Computed properties of Rb2TeF4Br2 (I4/mmm)

Rb2TeF4Br2 was modelled from Rb2SeF4Br2 (I4/mmm; itself a constructed crystal) by replacing Se by Te.

Our DFT code relaxed the cell in r2SCAN, with our DFT code's soft PAW datasets, plane waves to 500 eV, Gaussian smearing of 0.02 eV. That geometry also served for the hybrid HSE06 (VASP). A copy was also relaxed with PBEsol (our DFT code).

Computing times, on virtual CPUs of a shared AMD EPYC server
Method | k-points | One run
r2SCAN (our DFT code) | 5×5×5 | 29 s on 1 CPU
PBEsol (our DFT code) | 5×5×5 | 21 s on 1 CPU
MS2 (VASP) | 5×5×5 | not given
SCAN0 (VASP) | 3×3×3 | not given
HSE06 (VASP) | 3×3×3 | not given
One run is the wall time to compute the 9-atom cell from scratch, at fixed geometry with those k-points, plus any analysis of its bands, orbitals and charges, which differs between methods.

Spin-orbit coupling is left out of the properties listed below, though the crystal holds Te. The formation energy's elemental references include the Br2 molecule.

The crystal is tetragonal (I4/mmm). Its primitive cell in POSCAR format:
Rb2TeF4Br2
1.0
-3.6629 3.6629 4.645
3.6629 -3.6629 4.645
3.6629 3.6629 -4.645
F Te Br Rb
4 1 2 2
Direct
0 0.2816 0.2816
0 0.7184 0.7184
0.2816 0 0.2816
0.7184 0 0.7184
0 0 0
0.2977 0.2977 0
0.7023 0.7023 0
0.75 0.25 0.5
0.25 0.75 0.5

At 0 K, r2SCAN finds no imaginary vibration at the zone centre, though vdW-DF3-opt2 in the program Quantum ESPRESSO finds a vibration that is very soft or unstable.

Band gap (eV): r2SCAN gives 2.57, HSE06 gives 3.09, PBEsol gives 2.35
Formation energy (eV/atom): r2SCAN gives −2.175, PBEsol gives −2.055
Volume per atom (Å³): r2SCAN gives 27.70, PBEsol gives 27.54
Mean static permittivity: PBEsol gives 7.5

In r2SCAN the gap is direct; the valence edge is mainly Br p and F p; the conduction edge is mainly Te p and Br p. SCAN0 typically makes a semiconductor's gap 0.7 eV too wide. The hybrid SCAN0 in the program VASP disagrees on the band gap, giving 3.90 eV. Local-orbital LDA in the program CP2K disagrees on the volume per atom, giving 25.60 Å³.